Relaxed structures: amorphous SiO2/HfO2 with an oxide layer of 50% Ga and 50% La

Each slab has the added oxide between SiO2 below and HfO2 above. Learned potentials melted, quenched and relaxed it. DFT then relaxed only its middle, for up to 12 steps.

A slab (Ga4Hf24La4O108Si24), relaxed in r2SCAN:
164
Lattice="10.5 0 0 0 10.5 0 0 0 29" pbc="T T F"
O 8.869 8.301 5.238
O 10.175 5.834 5.359
O 0.759 0.532 5.495
O 0.396 3.266 5.541
O 6.502 7.397 5.485
O 6.655 10.052 5.488
O 6.299 2.237 5.624
O 8.28 4 5.639
O 0.887 8.255 5.8
Si 10.03 7.358 5.926
Si 7.415 8.677 5.882
Si 9.808 4.388 6.034
O 5.803 4.938 6.037
Si 6.811 3.659 6.231
Si 0.844 1.93 6.346
Si 6.358 0.833 6.469
Si 0.954 9.727 6.481
Si 6.037 6.415 6.68
O 2.39 1.992 6.909
O 2.43 9.941 7.149
O 4.859 0.7 7.185
O 4.779 7.23 7.322
O 7.738 0.859 7.368
O 10.222 1.77 7.546
O 9.678 7.114 7.489
O 7.6 8.695 7.525
O 10.159 9.803 7.503
Si 3.263 0.778 7.62
O 9.866 4.404 7.648
O 6.827 3.411 7.828
O 7.197 6.24 7.839
Si 9.21 0.554 8.015
Si 8.287 7.394 8.257
O 2.878 5.903 8.39
O 4.265 3.652 8.646
Si 3.914 7.117 8.665
O 1.562 3.719 8.9
Si 5.749 4.345 8.92
Si 0.016 4.181 9.1
O 3.285 0.799 9.245
Si 2.953 4.487 9.162
O 5.143 5.933 9.315
O 9.07 0.584 9.63
O 3.28 8.248 9.55
O 8.689 7.53 9.805
O 10.452 5.559 9.928
O 9.755 3.103 10.037
O 6.505 4.042 10.305
O 0.994 1.164 10.374
Si 9.959 1.588 10.556
Si 2.506 0.738 10.663
Si 9.953 6.9 10.659
O 0.771 7.87 10.692
O 3.017 4.729 10.759
Si 2.337 8.222 10.927
O 2.49 9.765 11.362
O 3.115 1.826 11.718
Si 6.211 4.236 11.878
O 3.034 7.12 11.904
O 9.646 1.551 12.146
Si 3.479 5.547 12.062
O 9.35 6.583 12.115
O 5.593 2.814 12.34
O 5.117 5.405 12.284
O 7.596 4.611 12.595
Si 4.389 1.812 12.757
O 4.79 0.282 12.896
O 7.602 0.179 13.099
Si 8.776 5.542 13.228
Si 9.142 0.462 13.316
O 2.83 4.787 13.319
O 10.151 9.733 13.409
O 9.992 4.658 13.809
Ga 6.125 10.223 13.992
La 0.926 2.834 14.061
O 3.875 2.46 14.186
O 8.171 6.319 14.533
O 9.427 1.333 14.699
O 6.311 8.634 14.843
Hf 3.971 4.421 15.009
O 1.902 0.998 15.056
O 4.221 6.539 15.139
Hf 6.319 6.763 15.334
O 1.077 7.333 15.417
O 5.953 4.665 15.533
La 0.554 9.627 15.494
O 5.508 0.501 15.562
O 2.22 4.631 15.905
Hf 3.696 1.113 15.965
Ga 2.81 7.383 15.989
La 10.209 5.531 16.148
O 10.43 3.199 16.216
O 2.964 9.262 16.348
Hf 9.06 1.875 16.688
O 4.013 3.004 16.733
O 7.235 2.431 16.847
O 9.01 10.334 17.042
O 6.58 7.161 17.185
La 6.374 9.578 17.411
Hf 6.366 4.138 17.48
O 1.208 0.488 17.823
O 8.066 5.104 17.802
O 2.788 6.806 17.766
O 4.176 0.551 17.903
Hf 2.711 4.468 17.91
O 4.625 5.126 18.057
O 0.827 5.144 18.158
O 0.583 8.38 18.243
Hf 2.737 9.412 18.448
O 4.689 8.603 18.623
Ga 9.644 9.487 18.582
O 9.268 2.236 18.81
O 8.161 8.472 18.877
O 2.604 2.805 19.124
O 6.1 2.999 19.256
Hf 7.924 6.565 19.256
Hf 0.86 1.58 19.374
Hf 1.102 6.743 19.413
Hf 4.318 6.794 19.367
Hf 4.41 1.758 19.451
Ga 7.614 1.895 19.669
O 6.29 0.518 19.778
O 2.734 5.478 19.923
O 6.172 5.932 19.925
O 9.71 6.027 19.945
O 2.624 8.079 19.94
O 9.989 0.115 19.962
O 2.683 0.393 19.951
O 0.952 1.573 21.544
O 4.455 1.568 21.543
O 7.96 1.572 21.547
O 0.956 6.824 21.556
O 4.458 6.819 21.552
O 7.963 6.821 21.551
O 4.455 4.292 21.741
O 7.96 4.295 21.746
O 0.96 9.543 21.744
O 4.46 9.541 21.738
O 7.964 9.544 21.741
O 0.959 4.296 21.752
Hf 2.71 0.159 22.023
Hf 6.211 0.159 22.027
Hf 9.711 0.163 22.029
Hf 2.708 5.41 22.039
Hf 6.208 5.41 22.032
Hf 9.71 5.413 22.04
Hf 0.957 2.821 23.134
Hf 4.456 2.821 23.129
Hf 7.958 2.824 23.133
Hf 0.96 8.077 23.139
Hf 4.461 8.075 23.133
Hf 7.962 8.075 23.134
O 2.705 1.528 23.494
O 6.207 1.528 23.5
O 9.708 1.53 23.504
O 2.71 6.782 23.51
O 6.213 6.779 23.504
O 9.709 6.783 23.514
O 2.709 3.97 23.566
O 6.204 3.97 23.556
O 9.707 3.972 23.566
O 2.713 9.224 23.557
O 6.211 9.222 23.555
O 9.711 9.226 23.561

A slab (Ga4Hf24La4O108Si24), relaxed in r2SCAN:
164
Lattice="10.5 0 0 0 10.5 0 0 0 29" pbc="T T F"
O 4.819 0.511 5.333
O 2.461 5.691 5.497
O 5.513 8.206 5.485
O 7.657 6.452 5.638
O 1.726 8.403 5.6
O 7.354 10.024 5.601
O 10.147 10.12 5.573
O 2.208 0.648 5.661
O 3.628 3.132 5.687
O 5.112 5.533 5.674
O 10.402 6.494 5.867
Si 5.764 9.775 5.929
Si 3.611 1.467 6.01
Si 3.704 4.766 6.1
Si 6.106 6.777 6.077
Si 1.471 6.856 6.135
Si 1.202 9.896 6.08
Si 8.765 9.824 6.418
Si 8.962 6.721 6.609
O 8.879 8.307 7.014
O 5.441 9.821 7.536
O 8.666 0.412 7.608
O 3.866 1.414 7.61
O 3.632 4.993 7.72
O 1.766 6.825 7.744
O 6.324 6.992 7.682
O 1.096 9.805 7.684
O 8.414 3.063 7.755
O 8.94 5.704 7.889
Si 5.03 0.634 8.427
Si 7.987 1.631 8.404
O 6.371 1.542 8.477
Si 3.048 6.274 8.565
Si 8.961 4.293 8.685
O 4.09 7.516 8.763
O 0.04 3.918 9.046
O 0.552 1.374 9.134
Si 5.585 6.988 9.099
Si 0.767 10.275 9.144
O 5.594 5.416 9.549
O 9.931 9.48 9.625
O 4.746 0.707 10.05
O 8.29 1.597 10
Si 0.689 2.745 9.999
O 8.026 4.326 9.976
O 2.58 5.889 10.085
O 2 9.803 10.064
O 6.233 7.857 10.287
Si 6.543 4.61 10.575
O 2.114 2.831 10.717
O 5.848 3.178 10.907
Si 9.542 9.108 11.142
Si 5.271 1.704 11.25
O 8.572 7.854 11.307
O 10.264 2.492 11.366
Si 8.901 1.588 11.48
Si 7.043 7.34 11.611
Si 1.949 9.267 11.596
O 6.945 5.699 11.703
Si 2.59 6.283 11.695
O 9.073 0.006 11.816
O 2.834 7.943 11.78
O 0.417 8.659 11.876
O 4.028 1.811 12.347
Ga 2.174 1.873 12.311
O 6.125 0.965 12.447
O 3.92 5.621 12.388
O 2.009 0.052 12.539
O 1.264 5.899 12.534
O 8.331 2.146 12.873
O 6.622 7.813 13.057
Si 4.864 0.933 13.589
O 4.576 9.909 13.831
O 1.819 2.553 13.949
La 10.161 3.695 14.042
Si 4.3 5.765 13.996
La 0.138 7.419 14.041
Ga 8.551 0.691 14.119
O 8.902 5.946 14.162
O 9.151 9.405 14.241
O 5.813 5.294 14.325
Ga 7.163 6.481 14.314
O 3.902 7.249 14.459
O 4.505 1.81 14.894
O 3.35 4.803 14.864
O 9.811 1.639 15.038
Ga 4.962 8.584 14.985
O 7.237 0.254 15.347
O 6.704 7.775 15.636
Hf 2.808 3.196 15.657
O 0.833 4.074 15.922
Hf 8.265 9.09 16.07
O 10.047 8.031 16.19
O 4.59 9.083 16.713
La 0.451 0.823 16.919
La 5.648 0.962 17.016
O 4.299 3.054 17.216
O 1.915 2.58 17.544
O 6.952 2.86 17.66
O 9.716 5.897 17.724
O 4.422 6.026 17.664
O 1.638 9.335 17.664
O 6.912 9.329 17.698
O 9.251 10.037 17.705
O 6.936 6.039 17.776
O 1.713 6.051 17.788
Hf 5.602 7.709 17.902
O 9.781 2.452 18.042
Hf 0.383 4.25 18.045
Hf 0.44 7.623 17.991
Hf 5.628 4.403 18.077
O 4.116 0.733 18.859
Hf 3.079 2.499 19.204
Hf 8.199 2.705 19.236
Hf 8.338 6.044 19.245
Hf 3.08 6.081 19.237
Hf 2.854 9.632 19.227
O 9.426 7.859 19.328
O 4.152 7.98 19.273
Hf 8.114 9.474 19.299
O 4.223 4.251 19.529
O 9.427 4.344 19.594
O 1.711 0.841 19.727
O 7.323 0.843 19.667
O 1.689 4.24 19.654
O 6.905 4.348 19.746
O 1.67 7.78 19.747
O 6.875 7.811 19.716
O 2.864 2.563 21.369
O 8.117 2.563 21.387
O 2.86 6.061 21.368
O 8.112 6.067 21.386
O 2.866 9.576 21.37
O 8.121 9.573 21.387
O 0.335 2.563 21.573
O 5.591 2.565 21.579
O 0.332 6.062 21.57
O 5.586 6.067 21.573
O 0.338 9.565 21.575
O 5.592 9.568 21.578
Hf 1.452 0.815 21.855
Hf 6.706 0.816 21.872
Hf 1.448 4.313 21.853
Hf 6.702 4.316 21.869
Hf 1.447 7.814 21.851
Hf 6.701 7.816 21.87
Hf 4.111 2.564 22.96
Hf 9.369 2.561 22.97
Hf 4.11 6.064 22.957
Hf 9.366 6.061 22.969
Hf 4.114 9.568 22.958
Hf 9.371 9.563 22.97
O 2.821 0.82 23.331
O 8.075 0.815 23.349
O 2.817 4.316 23.326
O 8.071 4.314 23.343
O 2.818 7.817 23.32
O 8.072 7.816 23.343
O 0.018 0.812 23.39
O 5.261 0.815 23.392
O 0.014 4.312 23.387
O 5.257 4.318 23.387
O 0.014 7.809 23.385
O 5.256 7.815 23.389

A slab (Ga4Hf24La4O108Si24), relaxed in r2SCAN:
164
Lattice="10.5 0 0 0 10.5 0 0 0 29" pbc="T T F"
O 3.032 5.545 5.284
O 1.016 7.548 5.319
O 3.666 2.724 5.361
O 10.329 9.98 5.509
O 8.821 7.913 5.585
O 4.324 0.111 5.745
O 6.169 8.656 5.709
O 1.853 0.997 5.892
O 6.963 6.157 5.949
O 3.54 8.05 5.947
O 9.912 2.078 6.005
Si 2.386 6.914 5.966
Si 10.304 8.427 5.987
Si 3.625 4.202 6.05
Si 3.38 1.358 6.213
Si 0.332 0.782 6.328
Si 7.364 7.682 6.253
Si 4.714 9.126 6.29
O 7.902 3.769 6.437
O 5.187 4.408 6.418
O 10.488 4.592 6.729
Si 6.7 4.818 6.795
Si 9.413 3.357 6.873
O 2.556 3.998 7.274
O 1.871 6.428 7.45
O 10.494 8.426 7.618
Si 1.29 4.928 7.686
O 3.558 1.579 7.819
O 0.295 0.471 7.931
O 7.48 7.823 7.852
O 4.841 9.188 7.891
O 9.469 2.91 8.434
O 6.757 5.049 8.406
Si 10.331 9.633 8.707
O 4.723 3.605 9.034
Si 4.084 2.128 9.242
O 0.841 4.692 9.162
O 8.834 9.55 9.337
O 4.384 5.978 9.356
Si 7.63 8.409 9.358
Si 4.933 9.795 9.407
Si 5.583 4.873 9.487
O 5.111 0.911 9.623
Si 10.093 3.818 9.689
O 6.315 9.146 9.94
O 0.931 9.496 9.914
O 2.183 7.189 10.116
O 3.604 9.392 10.248
O 2.873 2.194 10.341
O 9.137 4.922 10.332
O 7.879 7.19 10.376
Si 3.249 6.062 10.531
Si 2.171 8.722 10.625
O 0.357 2.923 10.832
O 6.301 4.729 10.895
O 2.54 4.689 11.032
Si 9.01 6.334 11.171
Si 1.973 3.191 11.251
O 10.245 7.355 11.331
O 4.124 6.647 11.726
O 1.965 8.76 12.286
Si 6.206 4.185 12.447
O 4.851 3.332 12.598
La 8.651 1.388 12.656
O 8.655 5.868 12.678
O 1.929 2.827 12.849
O 7.502 3.326 12.829
Ga 0.076 8.377 12.822
Si 4.656 6.531 13.221
O 7.003 0.188 13.297
O 5.989 5.614 13.292
O 10.121 10.058 13.321
O 4.77 8.123 13.595
O 4.028 0.079 13.767
O 0.36 4.772 13.778
Ga 3.089 9.007 13.852
Si 9.614 5.813 14.008
O 3.471 5.913 14.14
Ga 5.731 9.745 14.098
Si 0.992 3.338 14.163
O 10.203 7.296 14.246
La 4.155 2.301 14.412
O 10.292 2.275 14.406
O 8.733 5.23 15.242
O 2.079 8.981 15.347
La 0.555 0.153 15.407
O 2.098 3.279 15.363
O 5.219 3.822 15.787
O 5.793 9.447 15.829
O 5.698 6.675 15.9
Hf 4.122 5.536 15.964
Ga 7.283 5.853 16.101
O 0.63 1.728 17.291
La 9.119 3.168 17.295
O 3.502 6.975 17.266
O 3.839 1.905 17.435
O 7.091 1.891 17.414
O 7.733 7.095 17.41
O 7.117 4.59 17.487
Hf 5.684 8.566 17.544
O 0.26 9.671 17.521
O 0.572 4.44 17.578
O 0.32 7.182 17.64
O 3.745 4.467 17.71
O 3.817 9.524 17.707
Hf 2.068 8.345 17.849
O 7.52 9.593 17.772
Hf 2.101 3.094 17.89
Hf 5.547 3.111 17.868
Hf 9.178 8.354 18.148
O 5.585 6.929 18.966
Hf 3.864 0.512 19.093
Hf 0.357 0.58 19.11
Hf 7.323 0.612 19.082
O 9.126 1.639 19.087
Hf 0.362 5.738 19.122
Hf 7.375 5.804 19.166
Hf 3.827 5.874 19.189
O 2.107 1.711 19.375
O 5.535 1.709 19.385
O 9.063 4.475 19.447
O 2.134 6.989 19.392
O 2.016 9.654 19.504
O 5.617 9.69 19.483
O 2.099 4.413 19.601
O 5.616 4.421 19.567
O 9.085 6.973 19.567
O 9.223 9.691 19.655
O 0.349 0.324 21.238
O 3.856 0.326 21.233
O 7.359 0.32 21.241
O 0.345 5.571 21.238
O 3.855 5.571 21.234
O 7.351 5.57 21.238
O 0.35 3.046 21.426
O 3.853 3.049 21.427
O 7.35 3.042 21.427
O 0.354 8.299 21.429
O 3.858 8.301 21.418
O 7.36 8.296 21.429
Hf 2.1 4.167 21.72
Hf 5.604 4.167 21.721
Hf 9.099 4.165 21.72
Hf 2.107 9.418 21.716
Hf 5.61 9.418 21.716
Hf 9.107 9.419 21.727
Hf 0.352 1.582 22.819
Hf 3.854 1.583 22.816
Hf 7.352 1.582 22.822
Hf 0.351 6.833 22.818
Hf 3.853 6.836 22.811
Hf 7.353 6.831 22.82
O 2.108 0.294 23.183
O 5.604 0.295 23.185
O 9.107 0.293 23.198
O 2.101 2.735 23.247
O 9.1 2.734 23.247
O 2.101 5.546 23.184
O 5.604 5.545 23.19
O 9.101 5.542 23.19
O 2.107 7.985 23.241
O 5.602 7.986 23.241
O 5.601 2.736 23.251
O 9.104 7.983 23.254

A slab (Ga4Hf24La4O108Si24), relaxed in r2SCAN:
164
Lattice="10.5 0 0 0 10.5 0 0 0 29" pbc="T T F"
O 9.19 0.723 5.181
O 6.332 1.3 5.16
O 3.861 0.31 5.323
O 1.359 10.039 5.406
O 3.289 8.157 5.587
O 3.444 5.372 5.739
Si 7.74 1.018 5.934
Si 4.929 1.329 6.014
Si 2.856 9.693 5.969
Si 10.483 0.13 6.052
O 4.402 2.863 6.094
Si 3.821 6.833 6.366
O 5.456 6.79 6.383
O 1.947 3.514 6.739
Si 3.469 4.04 6.689
O 7.414 4.981 6.653
O 8.003 7.577 6.749
O 7.447 10.14 6.716
O 0.426 1.409 6.922
O 7.867 2.301 6.921
O 9.841 3.925 6.887
O 9.927 9.384 6.925
Si 6.879 6.454 7.078
Si 0.567 2.962 7.313
Si 8.284 3.799 7.349
Si 8.409 9.022 7.354
O 5.157 0.792 7.547
O 3.045 9.826 7.599
O 3.082 6.84 7.844
O 3.98 4.497 8.194
O 5.314 8.679 8.367
Si 4.472 10.071 8.373
O 6.716 6.516 8.697
O 0.556 2.949 8.931
O 8.104 3.951 8.94
O 8.279 9.181 8.946
Si 3.44 5.805 9.048
Si 5.744 7.532 9.474
Si 9.623 3.711 9.794
O 4.286 10.487 9.886
O 2.237 5.409 10.007
O 4.513 6.619 9.981
O 10.196 5.15 10.266
Si 8.036 8.95 10.491
O 6.589 8.205 10.687
O 4.678 2.336 11.069
Si 1.039 5.678 11.071
O 8.037 10.433 11.122
Si 4.555 0.724 11.248
O 9.061 2.978 11.173
O 1.004 7.294 11.342
O 9.18 8.155 11.254
Si 0.027 8.305 12.141
O 5.739 0.138 12.173
O 3.305 0.368 12.201
O 6.574 3.689 12.232
Si 4.998 3.326 12.337
O 0.515 9.878 12.357
Si 7.307 0.141 12.539
Si 8.059 3.08 12.481
O 4.183 4.682 12.488
O 1.204 4.888 12.46
O 7.721 1.597 13.073
O 2.853 7.651 13.444
Si 3.446 1.12 13.617
O 4.498 2.353 13.632
O 8.756 4.009 13.625
O 10.156 7.781 13.615
O 7.638 9.448 13.592
Si 0.713 0.35 13.679
O 1.896 1.593 13.743
Hf 3.808 6.028 13.903
O 10.015 1.28 14.145
O 5.532 6.829 14.236
La 0.628 3.729 14.319
Ga 6.897 7.935 14.459
O 3.821 0.042 14.8
Ga 2.508 8.741 14.818
O 1.166 9.909 14.894
O 8.232 6.603 14.978
Si 9.773 7.244 15.082
O 2.8 4.979 15.328
Ga 8.184 4.577 15.359
O 0.251 6.005 15.399
La 8.776 0.238 15.916
O 6.521 9.092 15.882
O 6.74 1.349 16.023
O 6.662 4.128 16.141
Hf 5.257 0.12 16.235
O 9.549 3.609 16.216
O 9.804 8.404 16.18
O 2.802 7.705 16.257
Ga 1.748 6.022 16.509
Hf 6.682 2.878 17.683
O 1.242 4.522 17.713
O 4.936 1.499 17.776
O 4.59 9.531 17.785
O 8.494 1.652 17.928
O 1.069 1.778 18.019
La 3.098 3.068 18.031
O 8.459 9.587 18.008
O 4.512 6.833 18.134
O 8.627 6.825 18.1
O 1.28 6.985 18.101
La 6.587 8.006 18.059
O 1.3 9.512 18.08
Hf 10.013 3.121 18.262
Hf 2.993 8.297 18.401
Hf 10.084 8.357 18.392
O 8.062 4.038 18.627
O 5.272 4.061 18.578
Hf 1.281 0.435 19.593
Hf 4.845 0.385 19.634
Hf 8.287 0.418 19.623
Hf 1.323 5.638 19.659
Hf 4.686 5.609 19.665
Hf 8.494 5.653 19.68
O 6.501 9.701 19.717
O 2.965 4.513 19.793
O 10.208 4.455 19.812
O 3.109 9.741 19.841
O 10.056 9.752 19.906
O 3.087 1.73 20.003
O 6.567 1.744 19.994
O 6.587 6.516 20.016
O 10.003 1.792 20.065
O 10.127 7.034 20.114
O 2.974 7.054 20.114
O 1.314 0.593 21.748
O 4.811 0.594 21.749
O 8.313 0.593 21.749
O 1.315 5.844 21.752
O 4.812 5.843 21.753
O 8.31 5.845 21.753
O 1.312 3.115 21.941
O 4.812 3.116 21.945
O 8.313 3.116 21.943
O 1.312 8.365 21.943
O 4.815 8.368 21.942
O 8.311 8.365 21.946
Hf 3.061 1.998 22.233
Hf 6.562 1.998 22.233
Hf 10.062 1.997 22.233
Hf 3.063 7.248 22.236
Hf 6.561 7.247 22.239
Hf 10.062 7.247 22.237
Hf 1.313 4.581 23.331
Hf 4.811 4.582 23.334
Hf 8.312 4.581 23.332
Hf 1.313 9.832 23.329
Hf 4.814 9.832 23.331
Hf 8.313 9.831 23.332
O 3.061 0.621 23.706
O 6.563 0.616 23.701
O 10.062 0.617 23.702
O 3.062 5.872 23.709
O 6.559 5.867 23.708
O 10.062 5.868 23.706
O 3.059 3.43 23.76
O 6.563 3.426 23.762
O 10.063 3.428 23.76
O 3.064 8.682 23.759
O 6.561 8.676 23.767
O 10.063 8.678 23.764

A slab (Ga4Hf24La4O108Si24), relaxed in r2SCAN:
164
Lattice="10.5 0 0 0 10.5 0 0 0 29" pbc="T T F"
O 3.067 4.83 5.387
O 5.625 4.54 5.507
O 4.667 7.1 5.455
O 2.52 8.545 5.582
O 5.421 1.825 5.768
O 1.335 2.779 5.797
O 0.708 10.421 5.839
Si 4.436 5.567 5.901
O 0.04 7.7 5.917
O 4.965 9.688 5.9
O 9.241 5.176 6.027
Si 4.02 8.399 6.191
O 3.071 0.876 6.288
O 7.597 3.036 6.266
Si 1.106 8.886 6.3
Si 1.522 1.25 6.402
Si 5.995 3.208 6.372
Si 2.011 4.146 6.429
Si 4.64 0.647 6.533
Si 10.241 6.297 6.695
O 1.077 5.396 6.883
Si 8.636 4.002 6.997
O 4.352 5.691 7.522
O 9.753 3.099 7.738
O 2.792 3.655 7.782
O 3.855 8.33 7.821
O 1.115 1.322 7.947
O 5.402 3.393 7.896
O 1.316 8.785 7.926
O 5.012 0.699 8.118
O 9.558 6.74 8.114
O 7.817 4.798 8.153
Si 4.153 4.334 8.381
Si 10.461 2.067 8.756
Si 2.661 8.774 8.843
Si 8.626 5.834 9.083
O 2.899 10.236 9.438
Si 4.356 0.407 9.521
O 9.427 1.08 9.47
O 7.625 6.969 9.726
O 0.697 2.936 10.018
O 4.334 4.386 9.975
O 2.605 7.747 10.104
O 5.38 9.871 10.219
O 4.086 1.765 10.278
O 9.175 4.98 10.312
O 8.502 9.411 10.475
Si 8.87 0.453 10.877
Si 7.998 7.969 10.947
Si 4.194 3.159 11.044
O 7.449 1.266 11.173
Si 1.168 3.594 11.429
O 2.763 3.449 11.714
O 0.684 5.181 11.734
Si 2.898 7.612 11.7
Si 5.461 9.312 11.715
Si 9.552 5.583 11.776
O 9.161 7.17 11.778
O 6.641 8.227 11.845
O 5.481 2.861 12.025
O 9.814 0.524 12.141
O 3.473 6.248 12.244
O 4.007 8.775 12.178
Si 6.428 1.558 12.377
O 1.583 8.114 12.537
O 5.609 0.13 12.694
O 0.541 2.995 12.803
O 8.92 4.815 13.028
O 7.163 1.716 13.813
Si 1.043 7.816 14.035
La 0.3 1.138 14.146
Hf 0.216 4.513 14.21
O 0.155 6.522 14.239
O 2.87 1.348 14.289
La 4.092 5.863 14.401
O 0.246 9.158 14.528
O 4.891 3.603 14.709
O 2.154 4.358 14.849
O 7.52 8.921 14.829
La 3.867 9.81 14.759
O 6.441 5.961 15.034
O 2.34 7.684 15.043
O 5.217 8.016 14.994
Ga 7.135 0.26 15.061
La 7.278 3.831 15.079
O 9.572 3.384 15.242
Hf 3.255 2.833 15.534
O 8.909 0.561 15.602
Si 6.718 7.528 15.554
O 5.585 0.48 15.984
O 8.431 7.101 15.993
Hf 9.336 8.945 15.971
O 1.337 1.991 16.324
O 2.691 9.693 16.85
Ga 2.098 7.914 16.978
O 4.208 4.418 17.157
O 0.136 7.799 17.159
O 6.398 7.464 17.267
O 7.858 9.691 17.344
O 7.218 2.137 17.407
O 3.658 6.939 17.442
O 0.05 10.307 17.441
O 3.808 1.833 17.467
O 0.005 5.067 17.472
O 7.217 4.931 17.583
Ga 5.393 5.868 17.581
Hf 1.985 0.853 17.781
Hf 8.873 0.934 17.756
Ga 5.563 1.216 17.789
Hf 8.989 6.253 17.771
O 9.285 2.609 18.862
O 1.882 2.688 18.932
Hf 7.419 3.542 19.031
Hf 3.734 3.653 18.962
O 1.815 7.97 19.017
Hf 6.981 8.869 19.03
Hf 0.376 3.992 19.065
O 8.859 7.77 19.096
Hf 0.11 9.013 19.102
O 5.826 0.03 19.172
O 5.537 2.774 19.212
O 4.947 5.402 19.438
Hf 3.6 7.207 19.44
O 8.889 10.4 19.543
O 1.549 0.004 19.565
O 8.903 5.049 19.559
O 2.088 5.2 19.571
O 5.366 7.922 19.589
O 0.133 3.901 21.183
O 3.63 3.899 21.184
O 7.13 3.9 21.182
O 3.63 9.149 21.182
O 0.132 9.151 21.181
O 7.132 9.15 21.179
O 0.133 1.178 21.375
O 3.632 1.177 21.376
O 7.131 1.177 21.375
O 0.132 6.427 21.376
O 3.632 6.426 21.379
O 7.133 6.426 21.375
Hf 1.881 0.064 21.666
Hf 5.381 0.064 21.665
Hf 8.882 0.065 21.664
Hf 1.881 5.313 21.668
Hf 5.381 5.313 21.667
Hf 8.882 5.314 21.666
Hf 0.133 2.649 22.765
Hf 3.632 2.649 22.767
Hf 7.132 2.649 22.766
Hf 0.132 7.901 22.766
Hf 3.633 7.899 22.766
Hf 7.133 7.9 22.763
O 1.879 3.944 23.142
O 5.381 3.945 23.141
O 8.882 3.943 23.139
O 1.88 9.194 23.139
O 5.383 9.195 23.139
O 8.88 9.194 23.136
O 1.883 1.502 23.19
O 5.382 1.504 23.19
O 8.881 1.502 23.189
O 1.882 6.753 23.191
O 5.383 6.755 23.189
O 8.882 6.753 23.191

A slab (Ga4Hf24La4O108Si24), relaxed in r2SCAN:
164
Lattice="10.5 0 0 0 10.5 0 0 0 29" pbc="T T F"
O 4.816 9.271 5.249
O 5.303 1.534 5.376
O 2.946 6.941 5.472
O 7.318 10.379 5.46
O 1.127 8.597 5.563
O 5.71 4.229 5.676
Si 5.718 0.02 5.823
O 1.994 0.681 5.893
O 0.053 6.23 6.04
O 5.503 6.865 5.957
Si 4.252 7.87 5.965
O 3.381 3.003 6.223
O 7.854 5.862 6.175
Si 1.434 7.113 6.158
O 9.991 10.393 6.166
O 0.699 2.908 6.333
Si 5.011 2.874 6.258
Si 1.025 9.971 6.392
Si 8.499 0.38 6.473
O 8.59 2.023 6.45
Si 6.28 5.552 6.464
Si 2.096 2.129 6.649
Si 9.253 5.872 7.008
Si 9.8 2.844 7.18
O 5.594 0.103 7.446
O 3.852 8.416 7.432
O 9.397 4.352 7.546
O 5.571 2.79 7.802
O 1.685 7.072 7.778
O 1.512 9.627 7.922
O 8.112 10.235 7.916
O 6.005 5.307 8.065
O 2.183 1.842 8.253
O 9.069 6.907 8.271
Si 2.499 8.381 8.314
O 10.091 1.973 8.516
Si 6.66 10.375 8.628
Si 5.738 3.947 8.941
O 6.248 8.811 9.057
Si 1.026 2.42 9.222
O 1.187 4.081 9.26
O 7.088 3.575 9.762
O 3.009 8.339 9.821
Si 8.793 6.78 9.889
O 6.283 0.697 9.996
O 4.531 4.211 9.951
O 0.644 6.662 10.194
O 7.259 6.865 10.342
Si 1.232 5.182 10.442
O 9.042 5.234 10.424
Si 6.06 7.914 10.392
O 4.901 6.802 10.7
O 9.337 8.106 10.722
O 1.073 1.962 10.766
O 3.804 0.01 10.985
Si 8.098 3.997 10.96
O 2.671 5.611 11.022
Si 4.268 5.374 11.066
Si 2.844 9.204 11.195
O 1.197 9.308 11.166
Si 5.429 0.106 11.297
O 9.17 2.802 11.319
Si 0.344 7.911 11.284
O 5.964 9.068 11.559
Si 0.194 2.834 11.835
O 0.681 4.409 11.789
O 7.255 4.201 12.306
O 4.452 4.761 12.541
O 5.611 1.049 12.598
O 3.299 8.465 12.559
O 0.502 7.356 12.766
O 0.59 2.467 13.33
Hf 5.815 3.524 13.508
La 1.98 5.529 13.727
Ga 0.521 1.012 14.336
Ga 3.067 9.042 14.283
O 1.567 10.09 14.301
Ga 5.212 0.9 14.464
O 4.145 2.45 14.522
O 6.613 2.019 14.911
La 10.192 8.438 14.882
O 9.487 0.495 14.993
O 5.862 4.688 14.962
O 0.042 6.028 14.989
O 2.382 7.564 15.161
O 4.439 9.913 15.21
O 3.342 4.91 15.491
O 8.453 4.604 15.852
O 8.07 8.255 15.998
O 0.407 3.628 16.104
Si 9.997 4.987 16.074
La 8.456 2.238 16.417
Hf 4.397 3.321 16.366
La 6.795 6.272 16.351
Ga 3.302 6.525 16.437
O 4.817 7.566 16.626
O 10.458 8.721 17.139
O 4.86 1.264 17.444
Hf 4.446 9.566 17.435
O 5.644 4.456 17.534
O 2.87 2.968 17.599
O 10.139 5.56 17.607
O 2.603 0.004 17.715
O 2.34 5.63 17.735
Hf 8.393 9.176 17.746
O 9.338 0.49 17.766
O 6.423 9.765 17.886
Hf 1.068 3.827 18.143
O 9.707 3.043 18.413
O 3.181 8.126 18.514
Hf 1.316 9.088 18.484
O 7.207 2.461 18.731
O 8.372 7.556 18.816
Hf 3.168 1.505 19.114
Hf 6.216 0.862 19.336
O 1.294 2.229 19.423
Hf 6.092 4.069 19.426
Hf 9.822 1.369 19.481
Hf 9.621 6.21 19.463
Hf 2.693 6.406 19.515
O 0.84 7.475 19.577
O 4.414 10.351 19.71
O 4.804 2.509 19.773
O 8.029 0.013 19.907
O 1.005 4.996 19.888
O 7.928 4.995 19.892
O 4.386 5.237 19.907
O 0.708 10.308 19.88
O 2.695 1.096 21.554
O 6.191 1.092 21.555
O 9.695 1.091 21.56
O 2.697 6.346 21.561
O 6.192 6.342 21.564
O 9.692 6.341 21.564
O 2.689 3.819 21.756
O 6.191 3.818 21.756
O 9.695 3.815 21.755
O 2.691 9.07 21.759
O 6.193 9.065 21.754
O 9.692 9.066 21.751
Hf 0.942 4.93 22.049
Hf 4.441 4.932 22.049
Hf 7.944 4.931 22.046
Hf 0.941 10.182 22.041
Hf 4.444 10.18 22.042
Hf 7.942 10.181 22.041
Hf 2.692 2.343 23.141
Hf 6.19 2.344 23.139
Hf 9.693 2.345 23.142
Hf 2.692 7.595 23.146
Hf 6.193 7.593 23.146
Hf 9.693 7.598 23.143
O 0.95 1.049 23.514
O 4.444 1.049 23.513
O 7.935 1.053 23.511
O 0.949 6.302 23.518
O 4.443 6.299 23.523
O 7.944 6.301 23.519
O 0.94 3.489 23.574
O 4.438 3.49 23.57
O 7.944 3.492 23.566
O 0.938 8.743 23.568
O 4.444 8.739 23.567
O 7.943 8.743 23.567
